Relaxed structures: Fm-3m AgCl(111) on R-3m Bi2Te2Se(0001)

4 cells of AgCl(111) on 3 of Bi2Te2Se(0001), with [1-10] along [10-10]; the film is strained by −4.1% and −4.1% in the plane and +6.5% along its normal. The learned potential PET-MAD placed the film on the substrate, for up to three pairs of terminations. DFT then relaxed up to 6 Å on each side of the interface, with the rest of the substrate held and the rest of the film rigid, and the same atoms of each slab alone.

The interface (28 Ag, 18 Bi, 28 Cl, 9 Se and 18 Te atoms), relaxed in r2SCAN+rVV10:
101
Lattice="0 7.4588 0 -6.4595 -3.7294 0 0 0 67.2" pbc="T T F"
Te -6.451 -3.725 7.021
Te -4.298 0.005 7.021
Te -2.145 3.734 7.021
Bi -4.3 -2.481 8.775
Bi -6.453 1.248 8.775
Bi -2.147 1.248 8.775
Se -6.455 -1.24 10.626
Se -2.148 -1.24 10.626
Se -4.302 2.49 10.626
Bi -4.306 0 12.463
Bi 0 0 12.463
Bi -2.153 3.729 12.463
Te -4.306 -2.486 14.222
Te -2.153 1.243 14.222
Te 0 4.973 14.222
Te -2.153 -1.243 17.326
Te -4.306 2.486 17.326
Te 0 2.486 17.326
Bi -4.306 0 19.085
Bi 0 0 19.085
Bi -2.153 3.729 19.085
Se -4.306 -2.486 20.931
Se -2.153 1.243 20.931
Se 0 4.973 20.931
Bi -2.153 -1.243 22.778
Bi -4.306 2.486 22.778
Bi 0 2.486 22.778
Te -4.306 0 24.537
Te 0 0 24.537
Te -2.153 3.729 24.537
Te -4.306 -2.486 27.641
Te -2.153 1.243 27.641
Te 0 4.972 27.641
Bi -2.153 -1.243 29.4
Bi -4.306 2.486 29.4
Bi 0 2.486 29.4
Se -4.299 0.003 31.241
Se -6.457 -3.727 31.257
Se -2.154 3.72 31.26
Bi -6.41 1.285 33.094
Bi -2.188 1.335 33.093
Bi -4.354 4.923 33.097
Te -2.154 6.214 34.832
Te -4.317 2.503 34.919
Te -0.005 2.495 34.883
Ag -1 0.471 36.794
Ag -1.019 4.528 36.807
Cl -2.141 2.508 38.044
Cl -5.272 0.638 38.08
Cl -5.27 4.373 38.088
Cl -2.149 -1.208 38.492
Ag -6.317 -1.221 39.775
Ag -6.239 2.505 39.841
Ag -3.239 0.749 39.903
Ag -3.235 4.282 39.901
Cl -0.975 0.67 41.523
Cl -0.975 4.357 41.521
Cl -4.217 -1.216 41.591
Cl -4.212 2.515 41.622
Ag -5.29 0.648 43.255
Ag -2.06 2.513 43.255
Ag -5.29 4.378 43.255
Ag -2.06 6.242 43.255
Cl -6.367 -1.216 44.947
Cl -3.137 0.648 44.947
Cl -6.367 2.513 44.947
Cl -3.137 4.378 44.947
Ag -4.213 -1.216 46.639
Ag -0.984 0.648 46.639
Ag -4.213 2.513 46.639
Ag -0.984 4.378 46.639
Cl -5.29 0.648 48.331
Cl -2.06 2.513 48.331
Cl -5.29 4.378 48.331
Cl -2.06 6.242 48.331
Ag -6.367 -1.216 50.024
Ag -3.137 0.648 50.024
Ag -6.367 2.513 50.024
Ag -3.137 4.378 50.024
Cl -4.213 -1.216 51.716
Cl -0.984 0.648 51.716
Cl -4.213 2.513 51.716
Cl -0.984 4.378 51.716
Ag -5.29 0.648 53.408
Ag -2.06 2.513 53.408
Ag -5.29 4.378 53.408
Ag -2.06 6.242 53.408
Cl -3.117 0.67 55.007
Cl -6.366 2.495 55.027
Cl -6.292 -1.266 55.228
Cl -3.188 4.436 55.151
Ag -4.243 2.464 56.673
Ag -0.999 0.819 56.779
Ag -1.001 4.363 56.838
Ag -4.425 -1.989 57.421
Cl -2.003 -0.952 58.246
Cl -5.235 0.648 58.359
Cl -2.461 2.864 58.561
Ag -5.955 3.086 58.876
Ag -0.296 2.165 59.264
Cl -4.777 -2.585 60.158

The strained slab of Fm-3m AgCl(111) alone (28 Ag and 28 Cl atoms), relaxed in r2SCAN+rVV10:
56
Lattice="0 7.4588 0 -6.4595 -3.7294 0 0 0 38.4" pbc="T T F"
Cl -2.501 5.668 7.455
Ag -0.502 4.708 8.344
Ag -1.406 0.043 8.71
Cl -4.803 0.196 8.955
Cl -2.035 2.477 9.219
Cl -5.327 4.044 9.279
Ag -2.903 5.123 10.133
Ag -6.278 -1.246 10.718
Ag -6.355 2.359 10.808
Ag -3.134 0.732 10.898
Cl -1.046 4.41 12.291
Cl -4.13 -1.289 12.375
Cl -0.979 0.669 12.515
Cl -4.228 2.489 12.563
Ag -5.279 0.649 14.146
Ag -2.05 2.513 14.146
Ag -5.279 4.378 14.146
Ag -2.05 6.243 14.146
Cl -6.356 -1.216 15.838
Cl -3.126 0.649 15.838
Cl -6.356 2.513 15.838
Cl -3.126 4.378 15.838
Ag -4.203 -1.216 17.531
Ag -0.973 0.648 17.531
Ag -4.203 2.513 17.531
Ag -0.973 4.378 17.531
Cl -5.279 0.649 19.223
Cl -2.05 2.513 19.223
Cl -5.279 4.378 19.223
Cl -2.05 6.243 19.223
Ag -6.356 -1.216 20.915
Ag -3.126 0.649 20.915
Ag -6.356 2.513 20.915
Ag -3.126 4.378 20.915
Cl -4.203 -1.216 22.607
Cl -0.973 0.648 22.607
Cl -4.203 2.513 22.607
Cl -0.973 4.378 22.607
Ag -5.279 0.649 24.3
Ag -2.05 2.513 24.3
Ag -5.279 4.378 24.3
Ag -2.05 6.243 24.3
Cl -3.106 0.67 25.899
Cl -6.355 2.495 25.919
Cl -3.177 4.436 26.042
Cl -6.282 -1.266 26.119
Ag -4.232 2.464 27.565
Ag -0.988 0.819 27.67
Ag -0.991 4.363 27.73
Ag -4.414 -1.989 28.313
Cl -1.992 -0.952 29.138
Cl -5.225 0.648 29.251
Cl -2.45 2.865 29.452
Ag -5.944 3.086 29.767
Ag -0.285 2.165 30.156
Cl -4.766 -2.585 31.049
